Relaxed point defects in TiSiO4 (F-43m)

Each is one defect in a periodic cell, named by the atoms that it adds and removes. Nearby atoms may have rearranged, and its site needn't be the most stable one. Unless it was free, the lattice is the bulk crystal's, which may come from another functional.

One interstitial Ag atom (AgO32Si8Ti8, net moment 1 μB), relaxed in r2SCAN with the lattice free:
49
Lattice="-7.8645 -0.0044 7.8668 -7.8617 7.8658 -0.0015 -7.8655 -0.0023 -7.8677" pbc="T T T"
Ti -11.722 0.021 -4.009
Ti -15.836 4.004 -3.873
Ti -3.875 0.028 -3.837
O -10.51 0.981 -3.089
O -8.882 3.052 -2.901
O -14.914 5.202 -2.895
O -12.872 6.872 -2.891
Si -9.759 1.981 -2.061
Si -13.823 5.95 -1.962
O -10.854 2.765 -1.163
O -12.924 4.852 -1.183
O -8.781 1.121 -1.102
O -14.591 6.883 -0.885
Ti -11.903 3.806 -0.133
Ti -7.795 0.138 0.036
Ti -19.558 4.047 0.139
Ti -7.854 7.771 0.078
O -12.964 2.765 0.883
O -10.877 4.834 0.928
O -8.898 6.588 0.943
O -6.786 1.229 1.053
O -16.745 7.053 1.109
O -4.905 3.075 1.198
O -18.497 5.08 1.161
O -14.746 0.842 1.259
Si -9.951 5.775 1.865
Si -13.736 1.872 1.992
Si -5.879 2.112 2.063
Si -17.537 6.017 2.069
O -10.886 6.823 2.669
O -12.655 1.037 2.86
O -9.141 4.855 2.922
O -16.477 5.082 2.862
O -4.976 1.137 2.991
O -14.584 2.837 2.976
O -6.831 3.028 3.002
O -18.444 6.837 3.133
Ti -15.578 3.969 3.956
Ag -7.76 0.11 4.066
O -14.499 4.947 5.017
O -12.691 6.889 4.997
O -10.804 1.082 5.148
O -8.859 2.886 5.091
Si -13.629 5.958 5.935
Si -9.802 1.98 6.049
O -14.619 6.893 6.814
O -12.689 5.095 6.932
O -8.879 1.019 6.972
O -10.675 2.952 7.007

One interstitial H atom (HO64Si16Ti16, net moment 1 μB), relaxed in r2SCAN with the lattice free:
97
Lattice="7.8778 7.7766 -7.763 7.8772 7.8878 7.8735 7.8774 -7.7766 7.7622" pbc="T T T"
O 6.756 4.834 -4.796
O 10.666 8.695 -4.8
O 8.958 4.928 -2.843
O 10.932 6.685 -2.694
Si 5.984 1.925 -1.92
Si 13.672 2.019 -1.89
Si 9.801 5.888 -1.853
O 5.093 3.042 -1.16
O 12.663 3.049 -1.155
O 8.804 6.945 -1.139
O 12.748 10.639 -1.052
O 14.619 8.772 -0.884
O 6.746 0.998 -0.835
O 14.416 1.126 -0.756
O 10.523 4.997 -0.709
Ti 3.933 3.874 -0.061
Ti 15.65 0.093 0.033
Ti 11.815 11.732 0.026
Ti 7.977 0.059 0.086
Ti 11.805 4.025 0.093
O 9.112 1.184 0.919
O 12.965 5.114 0.937
O 3.175 2.64 1.006
O 12.987 12.678 1.007
O 6.911 6.7 1.108
O 8.94 8.839 1.114
O 14.835 14.555 1.198
O 7.135 -0.924 1.331
O 11.037 2.947 1.309
O 14.933 6.837 1.293
Si 2.056 1.932 1.937
Si 9.937 2.011 2.039
Si 13.861 5.889 2.039
Si 13.796 13.63 2.037
Si 9.861 9.783 2.05
O 12.744 -1.098 2.718
O 4.949 -1.076 2.816
O 17.006 3.068 2.757
O 6.572 4.73 2.823
O 16.881 10.842 2.849
O 8.914 2.941 2.887
O 10.694 0.992 3.041
O 14.642 4.816 2.963
O 12.894 6.796 2.977
O 10.806 8.843 2.983
Ti 3.967 -0.054 3.916
Ti 11.85 -0.081 3.909
Ti 7.788 3.934 3.872
Ti 15.871 3.887 3.894
Ti 11.865 7.829 4.018
Ti 15.835 11.734 3.991
O 8.815 -2.706 4.772
O 13.04 0.896 4.829
O 5.075 1.042 4.819
O 8.718 5.214 4.76
O 15.03 2.632 4.863
O 18.569 6.95 4.894
O 6.911 -4.937 5.039
O 10.922 -1.128 5.04
O 16.785 5.001 4.975
O 12.892 8.884 5.041
O 14.951 10.544 5.014
O 6.946 2.899 5.073
O 10.867 6.754 5.105
Si 9.792 -1.972 5.834
Si 13.861 1.945 5.755
Si 9.606 6.054 5.802
Si 5.905 1.943 5.873
Si 17.712 5.981 5.87
O 12.866 3.066 6.332
O 8.699 7.095 6.623
O 10.518 -3.098 6.746
O 8.926 -0.981 6.774
O 18.703 5.081 6.788
O 16.772 6.882 6.834
O 10.244 4.966 6.91
O 14.559 1.142 6.981
H 9.623 4.463 7.466
Ti 12.043 4.122 7.582
Ti 15.717 0.075 7.842
Ti 7.943 0.072 7.858
O 13.074 5.291 8.539
O 10.753 3.178 8.648
O 12.671 -2.661 8.684
O 9.005 1.207 8.74
O 8.901 -6.678 8.767
O 18.655 2.965 8.883
Si 9.959 2.197 9.616
Si 13.686 -1.919 9.702
Si 13.858 5.968 9.767
O 10.921 1.262 10.545
O 12.862 -0.931 10.681
O 14.563 4.822 10.674
O 16.803 2.915 10.768
Ti 11.814 0.17 11.653
Ti 15.715 3.966 11.749
O 12.846 1.16 12.752

One interstitial C atom (CO64Si16Ti16), relaxed in r2SCAN with the lattice free:
97
Lattice="7.8605 -7.8307 -7.8605 7.8978 7.8518 7.8765 7.8765 -7.8518 7.8978" pbc="T T T"
O 10.752 -6.769 -4.937
Ti 7.846 -3.947 -3.9
O 6.909 -5.017 -2.791
O 10.878 -8.689 -2.706
Si 9.914 -9.767 -1.978
O 11.015 -2.761 -1.267
O 10.804 -10.759 -1.06
O 2.984 -2.826 -1.098
O 14.684 -6.938 -1
O 12.81 -5.075 -1.028
O 8.94 -1.146 -0.966
O 12.896 -12.806 -0.935
Ti 11.82 -3.881 -0.112
Ti 7.869 -0.088 0.021
Ti 15.686 -7.975 0.083
Ti 15.641 -0.039 0.129
O 10.532 -4.728 0.812
O 8.929 -6.836 0.94
O 12.892 -2.955 1.004
O 6.733 -1.1 0.992
O 1.048 0.951 1.033
O 14.632 -8.965 1.137
O 16.769 -6.938 1.086
O 4.957 -3.053 1.076
O 8.874 0.91 1.125
O 12.718 -10.783 1.183
O 14.514 -0.871 1.256
Si 9.82 -5.795 1.804
Si 17.684 -13.739 1.985
Si 5.851 -2.037 1.972
Si 9.853 1.881 1.969
Si 13.664 -9.837 2.106
Si 13.716 -2.038 2.053
O 10.956 -6.607 2.607
O 8.85 -5.007 2.835
O 10.874 0.973 2.833
O 16.705 -12.806 2.873
O 14.765 -2.955 2.877
O 6.82 -2.896 2.942
O 4.864 -1.118 2.868
O 12.775 -8.843 2.995
O 16.797 -5.075 2.959
O 8.962 2.793 2.971
O 14.586 -10.783 3.051
O 12.684 -1.339 3.085
Ti 11.897 -7.498 3.872
Ti 7.884 -3.96 3.932
Ti 15.882 -3.881 3.949
Ti 3.98 0.038 3.928
Ti 11.786 -0.066 3.983
Ti 7.932 3.871 3.97
O 13.162 -6.607 4.813
O 17.037 -2.761 4.754
O 5.165 1.073 4.799
O 18.476 -8.689 4.891
O 8.993 -2.934 4.908
O 12.936 0.973 4.895
O 16.83 -10.759 4.966
O 20.706 -6.769 5.018
O 6.875 -4.981 5.021
O 10.654 -0.882 5.115
C 10.607 -8.44 5.162
O 14.957 -4.728 5.237
O 7.002 2.914 5.167
O 10.431 -7.226 5.339
Si 17.748 -9.767 5.855
Si 13.965 -5.795 5.949
Si 9.832 -2.01 5.937
Si 5.981 1.904 5.923
Si 13.8 1.881 5.916
Si 21.682 -5.887 5.962
Si 9.725 5.867 6.044
O 14.83 -6.836 6.84
O 10.862 -2.934 6.776
O 16.735 -1.146 6.829
O 12.798 2.793 6.808
O 12.934 -5.007 6.919
O 14.645 0.91 6.895
O 8.817 -1.268 6.953
O 8.675 6.495 7.094
Ti 11.799 3.871 7.837
Ti 11.838 -3.96 7.886
Ti 19.67 -3.947 7.923
Ti 15.748 -0.088 7.9
O 10.602 2.915 8.768
O 10.748 -4.981 8.894
O 18.561 -5.017 8.86
O 12.827 -2.895 8.95
O 14.778 -1.1 9.037
Si 9.847 1.904 9.788
Si 13.797 -2.037 9.919
O 10.97 1.073 10.604
O 14.693 -3.053 10.812
O 12.902 -1.118 10.905
Ti 11.841 0.038 11.789
O 16.867 -2.826 12.785
O 14.736 0.951 14.721

One interstitial N atom (NO64Si16Ti16, net moment 1 μB), relaxed in r2SCAN with the lattice free:
97
Lattice="-7.8737 7.8246 7.8947 -7.8947 -7.8246 7.8737 7.8807 -7.8036 7.8806" pbc="T T T"
Si -1.992 -1.968 2.027
O -2.891 -0.957 2.914
O -1.088 -2.899 2.995
Ti 0.047 -3.891 3.98
Ti -3.945 0.049 3.973
O 1.119 -2.811 4.936
O -0.897 -4.916 5.114
O -2.914 1.05 5.058
Si -1.933 -5.849 5.935
O -5.25 -3.117 6.57
O -2.947 -4.924 6.789
O -5.051 4.636 6.768
O -1.11 -6.816 6.937
O 5.051 -5.081 6.904
Ti -4.104 -3.901 7.716
Ti 0.012 -7.791 7.95
Ti 0.042 -0.079 7.926
Ti -7.847 0.049 7.875
Ti -3.897 3.848 7.922
Ti -7.84 -7.865 7.965
O -3.223 -2.609 8.597
O -5.031 -4.924 8.873
O 2.939 -4.892 8.92
O -1.065 -1.114 8.889
O -8.905 -0.957 8.929
O -6.762 1.05 8.906
O -0.951 -8.897 8.998
O -6.94 -6.748 9.046
O 1.027 -6.719 8.973
O -8.889 6.717 8.955
O -4.82 2.836 9.083
Si -2.146 -2.039 9.674
Si -9.793 -1.968 9.828
Si -5.885 -5.849 9.887
Si 1.975 -5.769 9.879
Si -5.863 1.925 9.928
O -1.426 -3.287 10.394
O -4.883 -6.816 10.71
O -8.825 -2.899 10.731
O 2.892 -6.687 10.849
O 1.05 -4.78 10.758
O -10.759 -1.107 10.804
O -2.93 -1.114 10.755
O -6.827 2.888 10.803
O -2.822 -8.897 10.869
O -6.705 -4.916 10.923
O -5.03 0.944 10.908
Ti -0.174 -3.798 11.646
Ti -3.87 -7.791 11.831
Ti -7.839 -3.891 11.866
Ti -3.894 -0.079 11.861
Ti -11.728 -0.04 11.875
O 0.222 -1.891 12.042
O 0.802 -10.438 12.622
O 2.893 -8.832 12.845
O -2.847 -6.719 12.847
N 0.983 -2.671 12.802
O -2.795 0.978 12.824
O -10.648 1.076 12.774
O -0.977 -12.771 12.918
O -4.941 -8.749 12.909
O -8.912 -4.937 12.866
O -1.061 -4.78 12.87
O -6.884 -2.811 12.938
O -4.85 -1.118 12.977
O -12.63 -1.05 13.08
Si 1.84 -9.752 13.659
Si -5.826 -9.773 13.796
Si -9.787 -5.899 13.831
Si -1.941 -5.769 13.794
Si -1.881 1.877 13.81
Si -13.662 -1.944 13.926
Si -5.898 -1.948 13.888
O -4.84 -10.765 14.609
O 1.026 -8.832 14.713
O -8.807 -6.881 14.663
O -0.97 -6.687 14.712
O -0.928 0.913 14.699
O -6.737 -8.943 14.843
O -2.9 -4.892 14.759
O -6.785 -0.925 14.773
O -10.632 -4.989 14.873
O -5.084 -2.94 14.874
O -14.508 -1.05 14.958
Ti -3.86 -11.769 15.733
Ti -3.961 -3.945 15.854
O -2.813 -10.706 16.741
O -10.921 -2.67 16.667
O -6.89 -6.846 16.898
O -4.916 -5.081 16.871
O -2.952 -2.881 16.902
Si -9.881 -1.986 17.707
Si -5.905 -5.948 17.813
O -9.096 -3.164 18.492
O -6.776 -4.947 18.738
O -5.015 -6.912 18.765
Ti -7.944 -3.925 19.645
